Relaxed structures from a DFT study of these cases:
- an N vacancy with added F near the interface of pseudomorphic Al0.25Ga0.75N on GaN(0001)
- an N vacancy near the interface of pseudomorphic Al0.25Ga0.75N on GaN(0001)

They can include metastable forms and reference structures, such as a clean host or a free molecule. Learned potentials proposed many of the starting structures, and made any amorphous part.

A periodic cell (Al20FGa140N160, charge -1), relaxed in HSE06:
321
Lattice="12.7344 0 0 0 11.0283 0 0 0 25.7721" pbc="T T T"
N 3.176 1.814 0.643
N 6.377 7.36 0.642
N 12.709 7.36 0.642
N 6.358 1.838 0.709
N 9.543 1.839 0.667
N 12.727 1.839 0.71
N 1.58 4.591 0.691
N 4.771 4.59 0.691
N 7.949 4.593 0.709
N 11.137 4.593 0.709
N 3.175 7.353 0.691
N 9.543 7.355 0.707
N 1.584 10.102 0.707
N 4.767 10.101 0.707
N 7.955 10.111 0.71
N 11.131 10.111 0.71
Ga 1.59 0.915 1.339
Ga 4.761 0.915 1.339
Ga 7.955 0.924 1.342
Ga 11.13 0.924 1.342
Ga 3.175 3.651 1.316
Ga 9.543 3.672 1.343
Ga 1.565 6.441 1.315
Ga 4.785 6.442 1.315
Ga 7.946 6.436 1.337
Ga 11.139 6.436 1.338
Ga 6.361 9.182 1.337
Ga 12.724 9.182 1.338
Ga 6.352 3.678 1.356
Ga 12.733 3.678 1.356
Ga 3.175 9.18 1.355
Ga 9.543 9.19 1.352
N 3.175 3.594 3.228
N 1.515 6.471 3.228
N 4.836 6.471 3.227
N 1.575 0.903 3.293
N 4.776 0.903 3.293
N 7.957 0.923 3.296
N 11.129 0.922 3.297
N 6.364 3.672 3.301
N 9.543 3.674 3.297
N 12.721 3.672 3.302
N 7.963 6.431 3.292
N 11.122 6.431 3.292
N 3.175 9.192 3.302
N 6.371 9.199 3.292
N 9.543 9.19 3.303
N 12.714 9.199 3.293
Ga 3.175 1.818 3.921
Ga 6.358 1.839 3.936
Ga 9.543 1.841 3.939
Ga 12.728 1.839 3.936
Ga 1.603 4.604 3.939
Ga 4.748 4.604 3.938
Ga 7.947 4.593 3.936
Ga 11.138 4.593 3.936
Ga 3.176 7.328 3.938
Ga 9.543 7.349 3.934
Ga 6.373 7.357 3.921
Ga 12.713 7.357 3.921
Ga 1.582 10.1 3.937
Ga 4.769 10.1 3.937
Ga 7.953 10.114 3.934
Ga 11.133 10.114 3.934
F 3.176 5.513 4.712
N 3.176 1.84 5.888
N 6.38 1.824 5.896
N 9.543 1.831 5.898
N 12.707 1.824 5.896
N 7.968 4.59 5.896
N 11.118 4.59 5.896
N 9.543 7.345 5.894
N 6.361 7.351 5.887
N 12.726 7.351 5.887
N 1.575 10.13 5.897
N 4.777 10.13 5.897
N 7.955 10.099 5.893
N 11.131 10.099 5.893
N 1.494 4.543 5.964
N 4.858 4.543 5.963
N 3.176 7.457 5.963
Ga 1.578 0.935 6.524
Ga 4.773 0.935 6.524
Ga 7.956 0.903 6.528
Ga 11.13 0.903 6.528
Ga 3.176 3.692 6.517
Ga 9.543 3.672 6.53
Ga 1.597 6.425 6.516
Ga 4.755 6.426 6.516
Ga 7.946 6.427 6.523
Ga 11.14 6.427 6.523
Ga 6.353 9.186 6.522
Ga 9.543 9.179 6.524
Ga 12.732 9.186 6.522
Ga 6.403 3.651 6.561
Ga 12.683 3.651 6.561
Ga 3.176 9.243 6.559
N 1.58 0.924 8.489
N 4.772 0.924 8.489
N 7.954 0.91 8.49
N 11.132 0.91 8.49
N 3.176 3.675 8.493
N 6.38 3.663 8.522
N 9.543 3.671 8.492
N 12.706 3.663 8.522
N 1.583 6.433 8.492
N 4.769 6.433 8.492
N 7.951 6.429 8.487
N 11.134 6.429 8.487
N 3.176 9.214 8.521
N 6.359 9.189 8.487
N 9.543 9.184 8.488
N 12.727 9.189 8.487
Ga 3.176 1.841 9.115
Ga 6.365 1.829 9.13
Ga 9.543 1.833 9.119
Ga 12.721 1.829 9.13
Ga 1.581 4.592 9.108
Ga 4.771 4.592 9.108
Ga 7.959 4.595 9.13
Ga 11.127 4.595 9.131
Ga 6.357 7.349 9.113
Ga 9.543 7.345 9.116
Ga 12.729 7.349 9.113
Ga 3.176 7.357 9.107
Ga 1.578 10.118 9.127
Ga 4.774 10.118 9.127
Ga 7.951 10.103 9.118
Ga 11.135 10.103 9.118
N 3.176 1.835 11.077
N 6.362 1.83 11.09
N 9.543 1.835 11.078
N 12.725 1.83 11.09
N 1.585 4.594 11.078
N 4.767 4.594 11.078
N 7.957 4.596 11.09
N 11.129 4.597 11.09
N 3.176 7.35 11.077
N 9.543 7.347 11.079
N 6.361 7.351 11.075
N 12.725 7.351 11.075
N 1.578 10.112 11.087
N 4.774 10.112 11.087
N 7.95 10.107 11.08
N 11.136 10.107 11.08
Ga 1.587 0.92 11.717
Ga 4.765 0.919 11.717
Ga 7.955 0.916 11.716
Ga 11.131 0.915 11.716
Ga 3.176 3.674 11.707
Ga 6.359 3.675 11.699
Ga 9.543 3.671 11.719
Ga 12.727 3.675 11.699
Ga 1.583 6.432 11.706
Ga 4.769 6.432 11.706
Ga 7.949 6.434 11.714
Ga 11.137 6.434 11.714
Ga 3.176 9.189 11.697
Ga 6.361 9.185 11.714
Ga 9.543 9.187 11.701
Ga 12.726 9.185 11.714
N 1.614 0.935 13.68
N 4.737 0.935 13.68
N 7.982 0.933 13.679
N 11.104 0.933 13.679
N 3.176 3.64 13.674
N 9.543 3.638 13.681
N 6.36 3.674 13.652
N 12.726 3.674 13.652
N 1.554 6.449 13.673
N 4.798 6.449 13.673
N 7.921 6.449 13.678
N 11.165 6.449 13.678
N 3.176 9.189 13.65
N 6.36 9.153 13.677
N 9.543 9.188 13.652
N 12.726 9.153 13.677
Al 3.176 1.838 14.275
Ga 6.36 1.838 14.288
Al 9.543 1.835 14.278
Ga 12.726 1.838 14.288
Ga 1.583 4.593 14.285
Ga 4.769 4.593 14.285
Ga 7.949 4.592 14.288
Ga 11.137 4.593 14.288
Ga 3.176 7.352 14.284
Al 6.359 7.35 14.274
Ga 9.543 7.352 14.29
Al 12.727 7.35 14.274
Ga 1.586 10.106 14.287
Ga 4.766 10.106 14.287
Ga 7.953 10.106 14.29
Ga 11.133 10.105 14.29
N 3.176 1.837 16.171
N 9.543 1.836 16.172
N 6.36 1.871 16.246
N 12.726 1.871 16.246
N 1.554 4.576 16.244
N 4.798 4.576 16.244
N 7.921 4.576 16.246
N 11.165 4.576 16.246
N 3.176 7.385 16.243
N 6.359 7.35 16.17
N 9.543 7.386 16.246
N 12.727 7.35 16.17
N 1.614 10.09 16.245
N 4.737 10.09 16.245
N 7.982 10.09 16.246
N 11.104 10.09 16.246
Ga 1.591 0.922 16.846
Ga 4.761 0.921 16.846
Ga 7.958 0.921 16.848
Ga 11.128 0.921 16.848
Ga 3.176 3.667 16.846
Al 6.359 3.674 16.842
Ga 9.543 3.666 16.847
Al 12.727 3.674 16.842
Ga 1.577 6.435 16.845
Ga 4.774 6.436 16.845
Ga 7.944 6.435 16.847
Ga 11.142 6.436 16.847
Al 3.176 9.188 16.841
Ga 6.359 9.18 16.846
Al 9.543 9.188 16.844
Ga 12.726 9.18 16.846
N 6.359 3.674 18.733
N 12.726 3.674 18.733
N 3.175 9.188 18.732
N 9.543 9.189 18.734
N 1.616 0.936 18.802
N 4.735 0.936 18.802
N 7.984 0.936 18.803
N 11.102 0.936 18.803
N 3.176 3.637 18.802
N 9.543 3.636 18.802
N 7.919 6.45 18.802
N 11.167 6.45 18.802
N 1.551 6.45 18.801
N 4.8 6.45 18.801
N 6.36 9.151 18.802
N 12.726 9.151 18.802
Al 3.176 1.836 19.405
Ga 6.36 1.844 19.407
Al 9.543 1.836 19.408
Ga 12.726 1.844 19.407
Ga 1.577 4.589 19.407
Ga 4.775 4.589 19.406
Ga 7.945 4.589 19.407
Ga 11.141 4.589 19.407
Ga 3.176 7.358 19.406
Al 6.36 7.351 19.405
Ga 9.543 7.359 19.407
Al 12.726 7.351 19.405
Ga 1.591 10.103 19.406
Ga 4.761 10.103 19.406
Ga 7.958 10.104 19.409
Ga 11.128 10.104 19.409
N 3.176 1.835 21.291
N 9.543 1.837 21.295
N 6.361 7.351 21.292
N 12.725 7.351 21.292
N 6.36 1.873 21.361
N 12.725 1.873 21.361
N 1.551 4.574 21.36
N 4.801 4.574 21.36
N 7.92 4.574 21.361
N 11.166 4.574 21.361
N 3.176 7.388 21.36
N 9.543 7.389 21.361
N 1.616 10.088 21.359
N 4.735 10.088 21.359
N 7.984 10.09 21.363
N 11.101 10.09 21.363
Ga 1.59 0.921 21.968
Ga 4.761 0.92 21.968
Ga 7.959 0.922 21.973
Ga 11.127 0.922 21.973
Ga 3.175 3.664 21.967
Al 6.36 3.674 21.969
Ga 9.543 3.666 21.973
Al 12.725 3.674 21.969
Ga 1.576 6.436 21.966
Ga 4.776 6.436 21.967
Ga 7.945 6.435 21.968
Ga 11.141 6.435 21.968
Al 3.175 9.189 21.968
Ga 6.359 9.181 21.968
Al 9.543 9.189 21.972
Ga 12.726 9.181 21.968
N 1.615 0.934 23.918
N 4.737 0.934 23.918
N 7.986 0.938 23.925
N 11.099 0.938 23.925
N 3.175 3.631 23.916
N 9.543 3.635 23.925
N 6.362 3.673 23.857
N 12.723 3.673 23.857
N 7.92 6.449 23.917
N 11.165 6.449 23.918
N 1.547 6.452 23.915
N 4.804 6.452 23.915
N 3.175 9.191 23.855
N 6.361 9.153 23.918
N 9.543 9.189 23.862
N 12.725 9.153 23.917
Al 3.176 1.829 24.53
Ga 6.358 1.842 24.534
Al 9.543 1.838 24.543
Ga 12.727 1.842 24.534
Ga 1.578 4.59 24.524
Ga 4.773 4.59 24.524
Ga 7.946 4.591 24.533
Ga 11.14 4.591 24.534
Ga 3.175 7.357 24.524
Al 6.364 7.353 24.529
Ga 9.543 7.356 24.532
Al 12.721 7.353 24.529
Ga 1.588 10.103 24.532
Ga 4.763 10.103 24.532
Ga 7.955 10.106 24.533
Ga 11.13 10.106 24.533

A periodic cell (Al20FGa140N160, charge +4, net moment 1 μB), relaxed in HSE06:
321
Lattice="12.7344 0 0 0 11.0283 0 0 0 25.7721" pbc="T T T"
N 11.147 4.506 0.621
N 0.007 1.817 0.699
N 3.192 1.841 0.66
N 6.368 1.843 0.704
N 9.546 1.816 0.653
N 1.59 4.586 0.709
N 4.782 4.593 0.706
N 7.963 4.595 0.71
N 6.378 7.348 0.668
N 0.016 7.359 0.665
N 3.193 7.352 0.71
N 9.547 7.358 0.689
N 1.61 10.108 0.699
N 4.779 10.108 0.708
N 7.96 10.099 0.704
N 11.136 10.105 0.707
Ga 11.141 6.367 0.981
Ga 1.614 0.924 1.306
Ga 4.777 0.923 1.318
Ga 7.953 0.913 1.309
Ga 11.136 0.922 1.312
Ga 0.009 3.646 1.306
Ga 9.538 3.641 1.293
Ga 3.196 3.668 1.317
Ga 6.369 3.674 1.334
Ga 1.611 6.421 1.28
Ga 4.793 6.429 1.31
Ga 7.961 6.432 1.32
Ga 0.007 9.221 1.27
Ga 3.197 9.191 1.327
Ga 6.368 9.182 1.319
Ga 9.546 9.194 1.325
N 11.139 5.968 2.956
N 1.631 0.944 3.275
N 4.777 0.928 3.285
N 7.926 0.924 3.275
N 11.139 0.928 3.289
N 0.038 3.613 3.284
N 9.502 3.604 3.272
N 3.188 3.695 3.287
N 6.369 3.693 3.297
N 1.62 6.432 3.3
N 4.789 6.43 3.28
N 7.974 6.446 3.302
N 3.193 9.189 3.299
N 6.362 9.185 3.29
N 0.043 9.317 3.28
N 9.521 9.26 3.299
N 11.198 6.919 3.782
Ga 0.261 7.569 3.798
Ga 0.031 1.784 3.922
Ga 9.51 1.782 3.92
Ga 3.209 1.863 3.918
Ga 6.356 1.857 3.922
Ga 1.595 4.573 3.921
Ga 4.781 4.6 3.924
Ga 7.957 4.595 3.932
Ga 3.245 7.362 3.917
Ga 6.348 7.357 3.923
Ga 4.786 10.125 3.924
Ga 11.127 10.141 3.923
Ga 1.665 10.182 3.919
Ga 7.908 10.155 3.929
Ga 11.13 4.268 3.953
Ga 9.327 7.541 4.059
N -0.001 1.839 5.885
N 3.192 1.847 5.877
N 6.362 1.848 5.882
N 9.535 1.829 5.879
N 1.58 4.596 5.881
N 4.77 4.609 5.885
N 7.955 4.607 5.891
N 11.134 4.573 5.863
F 0.111 7.431 5.919
N 3.189 7.368 5.879
N 6.354 7.369 5.882
N 1.608 10.129 5.882
N 4.772 10.116 5.884
N 7.951 10.119 5.89
N 11.132 10.108 5.886
N 9.477 7.394 5.965
Ga 4.782 0.923 6.532
Ga 7.934 0.924 6.542
Ga 1.616 0.964 6.542
Ga 11.123 0.956 6.538
Ga 9.498 3.638 6.548
Ga 3.211 3.658 6.535
Ga 6.356 3.675 6.534
Ga 4.801 6.436 6.541
Ga 6.359 9.205 6.54
Ga 0.007 3.665 6.557
Ga 1.825 6.31 6.629
Ga 10.875 6.297 6.592
Ga 7.879 6.424 6.578
Ga 3.201 9.208 6.551
Ga 9.524 9.241 6.595
Ga 0.008 9.477 6.635
N 1.589 0.924 8.483
N 4.771 0.925 8.48
N 7.952 0.926 8.486
N 11.139 0.923 8.481
N 3.176 3.684 8.478
N 6.361 3.683 8.483
N 9.546 3.681 8.482
N 12.729 3.68 8.489
N 1.591 6.436 8.491
N 4.766 6.44 8.483
N 7.946 6.434 8.506
N 11.133 6.434 8.458
N 3.18 9.195 8.49
N 6.363 9.195 8.486
N 9.546 9.207 8.518
N 12.732 9.204 8.495
Ga 3.187 1.843 9.135
Ga 6.359 1.845 9.135
Ga 9.54 1.838 9.139
Ga 12.731 1.835 9.142
Ga 4.772 4.6 9.136
Ga 7.947 4.593 9.147
Ga 6.354 7.364 9.148
Ga 12.728 7.357 9.121
Ga 4.779 10.122 9.137
Ga 1.591 4.578 9.157
Ga 11.136 4.579 9.151
Ga 3.198 7.37 9.159
Ga 9.525 7.368 9.153
Ga 1.612 10.127 9.16
Ga 7.939 10.125 9.15
Ga 11.124 10.13 9.169
N 3.179 1.843 11.075
N 6.363 1.839 11.08
N 9.549 1.841 11.077
N 12.731 1.839 11.082
N 1.59 4.6 11.086
N 4.769 4.601 11.08
N 7.958 4.598 11.086
N 11.137 4.601 11.081
N 3.179 7.354 11.089
N 6.361 7.357 11.084
N 9.549 7.352 11.084
N 12.728 7.355 11.053
N 1.587 10.114 11.089
N 4.774 10.115 11.081
N 7.951 10.115 11.09
N 11.143 10.116 11.095
Ga 1.592 0.928 11.734
Ga 4.771 0.924 11.728
Ga 7.955 0.926 11.732
Ga 11.137 0.928 11.738
Ga 3.184 3.676 11.732
Ga 6.362 3.678 11.718
Ga 9.545 3.676 11.733
Ga 12.731 3.677 11.723
Ga 1.584 6.438 11.73
Ga 4.775 6.434 11.735
Ga 7.95 6.435 11.732
Ga 11.141 6.438 11.732
Ga 3.185 9.196 11.726
Ga 6.361 9.193 11.735
Ga 9.543 9.195 11.725
Ga 12.733 9.189 11.732
N 1.618 0.938 13.682
N 4.742 0.938 13.679
N 7.986 0.939 13.682
N 11.11 0.938 13.685
N 3.18 3.644 13.681
N 9.549 3.644 13.681
N 6.364 3.678 13.657
N 12.731 3.678 13.658
N 1.556 6.453 13.677
N 4.801 6.452 13.683
N 7.926 6.452 13.681
N 11.171 6.453 13.678
N 3.181 9.192 13.66
N 6.363 9.158 13.684
N 9.548 9.191 13.66
N 12.732 9.154 13.679
Al 3.181 1.84 14.286
Ga 6.362 1.842 14.299
Al 9.546 1.84 14.288
Ga 12.731 1.842 14.303
Ga 1.587 4.597 14.3
Ga 4.773 4.595 14.301
Ga 7.953 4.596 14.3
Ga 11.14 4.596 14.302
Ga 3.179 7.355 14.301
Al 6.363 7.354 14.287
Ga 9.547 7.355 14.302
Al 12.731 7.353 14.29
Ga 1.59 10.11 14.302
Ga 4.771 10.112 14.302
Ga 7.956 10.111 14.302
Ga 11.138 10.109 14.301
N 3.184 1.838 16.177
N 9.55 1.838 16.178
N -0.001 7.351 16.18
N 6.367 7.351 16.178
N 0.001 1.873 16.253
N 6.367 1.872 16.25
N 1.562 4.578 16.251
N 4.805 4.577 16.251
N 7.93 4.578 16.252
N 11.173 4.579 16.253
N 3.183 7.386 16.252
N 9.552 7.385 16.252
N 1.621 10.091 16.252
N 4.745 10.092 16.252
N 7.989 10.091 16.252
N 11.114 10.09 16.252
Al 6.369 3.675 16.849
Ga 1.602 0.921 16.854
Ga 4.771 0.923 16.855
Ga 7.967 0.922 16.853
Ga 11.137 0.922 16.853
Al 0.002 3.676 16.852
Ga 3.187 3.667 16.854
Ga 9.553 3.668 16.855
Ga 1.587 6.437 16.857
Ga 4.784 6.436 16.854
Ga 7.954 6.437 16.855
Ga 11.151 6.436 16.858
Ga 0.003 9.181 16.857
Al 3.186 9.189 16.851
Ga 6.369 9.182 16.855
Al 9.553 9.189 16.851
N 0 3.675 18.743
N 6.366 3.674 18.739
N 3.184 9.188 18.742
N 9.55 9.187 18.743
N 1.625 0.934 18.807
N 4.744 0.935 18.808
N 7.989 0.935 18.806
N 11.11 0.934 18.806
N 3.184 3.637 18.807
N 9.551 3.637 18.809
N 4.807 6.449 18.808
N 11.175 6.45 18.813
N 1.56 6.451 18.811
N 7.927 6.451 18.809
N 0 9.15 18.812
N 6.366 9.152 18.807
Al 3.182 1.836 19.41
Ga 6.363 1.844 19.412
Al 9.547 1.833 19.406
Ga 12.731 1.84 19.407
Ga 1.585 4.59 19.409
Ga 4.779 4.59 19.412
Ga 7.947 4.59 19.407
Ga 11.146 4.589 19.413
Ga 3.182 7.358 19.413
Al 6.363 7.351 19.41
Ga 9.547 7.357 19.414
Al 12.732 7.35 19.415
Ga 1.597 10.103 19.412
Ga 4.766 10.105 19.412
Ga 7.96 10.104 19.41
Ga 11.133 10.104 19.41
N 3.187 1.835 21.299
N 9.551 1.828 21.293
N 0.002 7.348 21.309
N 6.367 7.349 21.298
N 0.003 1.865 21.361
N 6.368 1.872 21.366
N 1.566 4.574 21.364
N 4.809 4.574 21.368
N 7.923 4.573 21.361
N 11.175 4.571 21.375
N 3.187 7.385 21.369
N 9.553 7.384 21.375
N 1.627 10.086 21.369
N 4.746 10.088 21.367
N 7.99 10.086 21.365
N 11.113 10.087 21.366
Ga 9.542 3.656 21.948
Ga 1.606 0.919 21.962
Ga 4.772 0.919 21.966
Ga 7.966 0.917 21.963
Ga 11.138 0.919 21.959
Al 0.012 3.664 21.95
Ga 3.19 3.663 21.965
Al 6.368 3.672 21.967
Ga 1.594 6.431 21.962
Ga 4.787 6.433 21.967
Ga 7.949 6.43 21.958
Ga 11.153 6.432 21.967
Ga 0.004 9.183 21.962
Al 3.19 9.186 21.967
Ga 6.369 9.178 21.966
Al 9.551 9.191 21.96
N 0.021 3.654 23.842
N 1.635 0.934 23.922
N 4.745 0.934 23.925
N 7.989 0.93 23.922
N 11.111 0.933 23.921
N 3.189 3.634 23.925
N 9.534 3.616 23.903
N 6.368 3.673 23.863
N 1.569 6.445 23.928
N 4.814 6.448 23.928
N 7.92 6.445 23.919
N 6.368 9.144 23.926
N 0.005 9.155 23.928
N 3.191 9.184 23.863
N 9.55 9.194 23.857
N 11.181 6.441 23.953
Ga 11.147 4.532 24.442
Ga 0.007 1.825 24.507
Al 3.192 1.836 24.525
Ga 6.367 1.841 24.515
Al 9.545 1.822 24.518
Ga 1.595 4.582 24.506
Ga 4.784 4.588 24.517
Ga 7.953 4.587 24.513
Al 6.368 7.348 24.529
Al 0.023 7.359 24.497
Ga 3.196 7.355 24.512
Ga 9.527 7.366 24.477
Ga 1.611 10.108 24.506
Ga 4.777 10.106 24.517
Ga 7.957 10.104 24.514
Ga 11.136 10.107 24.507

A periodic cell (Al20Ga140N160), relaxed in r2SCAN:
320
Lattice="12.7344 0 0 0 11.0283 0 0 0 25.7721" pbc="T T T"
N 0 1.849 0.715
N 6.374 1.841 0.707
N 9.557 1.828 0.666
N 3.194 1.857 0.66
N 1.588 4.607 0.716
N 4.778 4.599 0.705
N 7.955 4.59 0.711
N 11.136 4.609 0.748
N 9.568 7.341 0.746
N 0.003 7.357 0.706
N 3.207 7.374 0.691
N 6.378 7.358 0.654
N 1.621 10.129 0.695
N 4.793 10.121 0.704
N 7.975 10.102 0.711
N 11.153 10.106 0.719
Ga 1.609 0.945 1.324
Ga 4.775 0.933 1.334
Ga 7.966 0.915 1.334
Ga 11.142 0.919 1.35
Ga 3.182 3.687 1.343
Ga 6.363 3.675 1.349
Ga 9.538 3.655 1.343
Ga 4.795 6.441 1.319
Ga 7.948 6.428 1.339
Ga 1.62 6.454 1.319
Ga 0.033 9.211 1.321
Ga 3.205 9.206 1.337
Ga 6.378 9.185 1.334
Ga 12.732 3.685 1.36
Ga 11.165 6.442 1.419
Ga 9.563 9.185 1.359
N 4.768 0.938 3.29
N 7.941 0.89 3.287
N 11.146 0.897 3.307
N 1.62 0.988 3.276
N 9.484 3.591 3.289
N 3.162 3.714 3.298
N 6.343 3.664 3.298
N 12.723 3.686 3.309
N 4.809 6.427 3.27
N 7.889 6.404 3.285
N 1.722 6.466 3.256
N 3.219 9.216 3.291
N 6.375 9.182 3.291
N 9.565 9.177 3.31
N 0.1 9.309 3.26
N 10.915 6.29 3.422
Ga 0.003 1.839 3.934
Ga 6.366 1.833 3.932
Ga 9.53 1.776 3.943
Ga 3.197 1.889 3.938
Ga 1.56 4.648 3.946
Ga 4.766 4.601 3.931
Ga 7.933 4.572 3.938
Ga 6.354 7.35 3.942
Ga 3.292 7.376 3.924
Ga 4.805 10.134 3.93
Ga 7.962 10.097 3.936
Ga 11.176 10.069 3.948
Ga 1.675 10.218 3.925
Ga 11.072 4.451 3.966
Ga 9.416 7.361 3.968
Ga 0.466 7.633 4.074
N 11.742 6.766 4.593
N 6.358 1.829 5.888
N 9.532 1.76 5.894
N 12.732 1.829 5.886
N 3.175 1.874 5.891
N 11.05 4.448 5.909
N 4.751 4.6 5.886
N 7.921 4.564 5.894
N 1.542 4.665 5.897
N 6.319 7.346 5.892
N 9.392 7.343 5.911
N 3.206 7.374 5.877
N 11.185 10.039 5.898
N 1.632 10.149 5.878
N 4.791 10.128 5.884
N 7.954 10.088 5.888
Ga 11.01 6.348 6.341
Ga 1.592 0.939 6.533
Ga 4.761 0.933 6.527
Ga 7.934 0.884 6.533
Ga 11.154 0.875 6.521
Ga 9.481 3.59 6.548
Ga 3.145 3.717 6.525
Ga 6.33 3.66 6.529
Ga 12.705 3.675 6.523
Ga 4.751 6.427 6.54
Ga 1.532 6.556 6.496
Ga 0.085 9.097 6.495
Ga 3.207 9.209 6.519
Ga 6.363 9.18 6.528
Ga 9.548 9.164 6.526
Ga 7.874 6.398 6.552
N 11.143 6.431 8.351
N 1.584 0.92 8.483
N 4.762 0.919 8.48
N 7.942 0.905 8.486
N 11.137 0.908 8.474
N 3.165 3.682 8.477
N 6.343 3.666 8.486
N 9.519 3.654 8.494
N 12.724 3.67 8.476
N 1.581 6.444 8.46
N 4.76 6.428 8.489
N 7.931 6.413 8.497
N 0.007 9.182 8.459
N 3.183 9.192 8.475
N 6.359 9.182 8.482
N 9.545 9.184 8.479
Ga 3.173 1.843 9.115
Ga 6.355 1.829 9.122
Ga 9.541 1.817 9.12
Ga 12.723 1.833 9.114
Ga 1.575 4.604 9.099
Ga 4.756 4.592 9.123
Ga 7.936 4.578 9.129
Ga 11.123 4.598 9.068
Ga 6.351 7.348 9.127
Ga 9.548 7.333 9.07
Ga 12.713 7.343 9.08
Ga 3.171 7.355 9.113
Ga 1.589 10.108 9.109
Ga 4.772 10.11 9.118
Ga 7.951 10.097 9.12
Ga 11.145 10.097 9.098
N 11.128 4.599 11.037
N 9.548 7.338 11.039
N 12.718 7.344 11.04
N 3.175 1.838 11.067
N 6.359 1.83 11.077
N 9.544 1.827 11.069
N 12.725 1.833 11.069
N 1.583 4.598 11.059
N 4.762 4.593 11.077
N 7.948 4.588 11.08
N 3.172 7.349 11.069
N 6.356 7.349 11.075
N 1.583 10.107 11.066
N 4.771 10.109 11.073
N 7.95 10.103 11.074
N 11.142 10.103 11.058
Ga 1.584 0.918 11.706
Ga 4.764 0.918 11.712
Ga 7.953 0.913 11.712
Ga 11.136 0.91 11.706
Ga 3.169 3.674 11.708
Ga 6.355 3.67 11.706
Ga 9.546 3.67 11.698
Ga 12.72 3.678 11.682
Ga 1.575 6.433 11.698
Ga 4.765 6.431 11.712
Ga 7.953 6.43 11.701
Ga 11.134 6.428 11.698
Ga 3.176 9.189 11.698
Ga 6.359 9.186 11.714
Ga 9.548 9.178 11.683
Ga 12.727 9.18 11.697
N 12.725 3.675 13.633
N 3.178 9.189 13.645
N 9.547 9.184 13.635
N 1.616 0.935 13.667
N 4.737 0.935 13.672
N 7.984 0.933 13.671
N 11.107 0.931 13.666
N 3.174 3.639 13.668
N 9.547 3.637 13.662
N 6.359 3.673 13.651
N 4.799 6.449 13.671
N 7.924 6.449 13.663
N 11.167 6.448 13.659
N 1.552 6.45 13.661
N 12.729 9.149 13.66
N 6.361 9.153 13.672
Al 3.176 1.837 14.272
Ga 6.362 1.835 14.287
Al 9.547 1.836 14.269
Ga 12.728 1.838 14.28
Ga 1.581 4.594 14.28
Ga 4.767 4.593 14.287
Ga 7.955 4.593 14.281
Ga 11.137 4.593 14.281
Al 6.363 7.349 14.271
Ga 9.546 7.349 14.282
Al 12.727 7.349 14.268
Ga 3.175 7.351 14.284
Ga 1.585 10.107 14.282
Ga 4.769 10.107 14.287
Ga 7.957 10.104 14.283
Ga 11.137 10.104 14.28
N 3.179 1.838 16.166
N 9.549 1.838 16.165
N 6.365 1.872 16.243
N 12.731 1.874 16.238
N 1.555 4.577 16.238
N 4.802 4.576 16.243
N 7.926 4.576 16.239
N 11.17 4.577 16.238
N 3.179 7.387 16.241
N 6.365 7.35 16.166
N 9.549 7.387 16.239
N 12.73 7.351 16.163
N 1.618 10.09 16.24
N 4.741 10.09 16.243
N 7.989 10.089 16.24
N 11.109 10.089 16.238
Ga 1.593 0.922 16.844
Ga 4.766 0.922 16.845
Ga 7.964 0.921 16.845
Ga 11.134 0.921 16.844
Ga 3.178 3.669 16.845
Al 6.365 3.676 16.841
Ga 9.548 3.668 16.845
Al 12.73 3.676 16.841
Ga 1.581 6.436 16.845
Ga 4.778 6.437 16.845
Ga 7.951 6.435 16.845
Ga 11.146 6.436 16.846
Al 3.179 9.19 16.841
Ga 6.366 9.182 16.844
Al 9.549 9.188 16.841
Ga 12.731 9.182 16.845
N 6.368 3.677 18.733
N 12.732 3.678 18.734
N 3.182 9.191 18.734
N 9.552 9.189 18.734
N 1.623 0.939 18.802
N 4.742 0.94 18.802
N 7.993 0.938 18.803
N 11.109 0.937 18.803
N 3.181 3.64 18.803
N 9.551 3.638 18.803
N 1.557 6.453 18.803
N 4.808 6.454 18.803
N 7.927 6.452 18.803
N 11.176 6.452 18.803
N -0.001 9.152 18.803
N 6.369 9.152 18.802
Al 3.183 1.84 19.405
Ga 6.368 1.845 19.406
Al 9.552 1.839 19.408
Ga 12.733 1.847 19.409
Ga 1.584 4.593 19.41
Ga 4.781 4.592 19.405
Ga 7.954 4.592 19.41
Ga 11.148 4.593 19.411
Al -0.001 7.353 19.41
Ga 3.182 7.359 19.407
Al 6.369 7.353 19.406
Ga 9.552 7.359 19.41
Ga 1.596 10.107 19.408
Ga 4.771 10.107 19.404
Ga 7.967 10.106 19.408
Ga 11.137 10.106 19.411
N 3.185 1.842 21.294
N 9.554 1.841 21.298
N 0.001 7.354 21.3
N 6.373 7.353 21.296
N 0 1.881 21.368
N 6.371 1.878 21.364
N 1.558 4.58 21.37
N 4.811 4.577 21.363
N 7.93 4.578 21.369
N 11.177 4.58 21.37
N 3.185 7.392 21.366
N 9.556 7.391 21.369
N 1.625 10.094 21.367
N 4.747 10.093 21.361
N 7.999 10.091 21.367
N 11.113 10.09 21.371
Ga 1.6 0.929 21.968
Ga 4.771 0.926 21.966
Ga 7.969 0.924 21.97
Ga 11.139 0.924 21.972
Ga 3.184 3.673 21.968
Al 6.37 3.678 21.969
Ga 9.555 3.671 21.977
Al 12.733 3.681 21.979
Ga 1.585 6.441 21.976
Ga 4.786 6.438 21.965
Ga 7.959 6.439 21.975
Ga 11.152 6.439 21.981
Ga 0.003 9.183 21.977
Al 3.188 9.195 21.965
Ga 6.372 9.185 21.967
Al 9.555 9.189 21.978
N 4.745 0.946 23.922
N 7.999 0.939 23.927
N 11.113 0.939 23.929
N 1.63 0.95 23.925
N 3.184 3.645 23.924
N 9.557 3.638 23.937
N 6.37 3.678 23.861
N 12.731 3.684 23.875
N 1.559 6.462 23.937
N 4.819 6.456 23.92
N 7.936 6.455 23.933
N 11.184 6.456 23.941
N 0.008 9.15 23.939
N 3.194 9.199 23.854
N 6.375 9.154 23.922
N 9.559 9.184 23.874
Ga 0.001 1.848 24.534
Al 3.19 1.848 24.535
Ga 6.373 1.845 24.528
Al 9.556 1.836 24.542
Ga 1.589 4.598 24.534
Ga 4.782 4.596 24.526
Ga 7.957 4.593 24.533
Ga 3.196 7.367 24.516
Al 6.376 7.357 24.532
Ga 1.609 10.117 24.519
Ga 4.782 10.115 24.524
Ga 7.971 10.106 24.531
Ga 11.145 10.109 24.536
Ga 11.146 4.601 24.557
Al 0.001 7.354 24.56
Ga 9.561 7.353 24.555
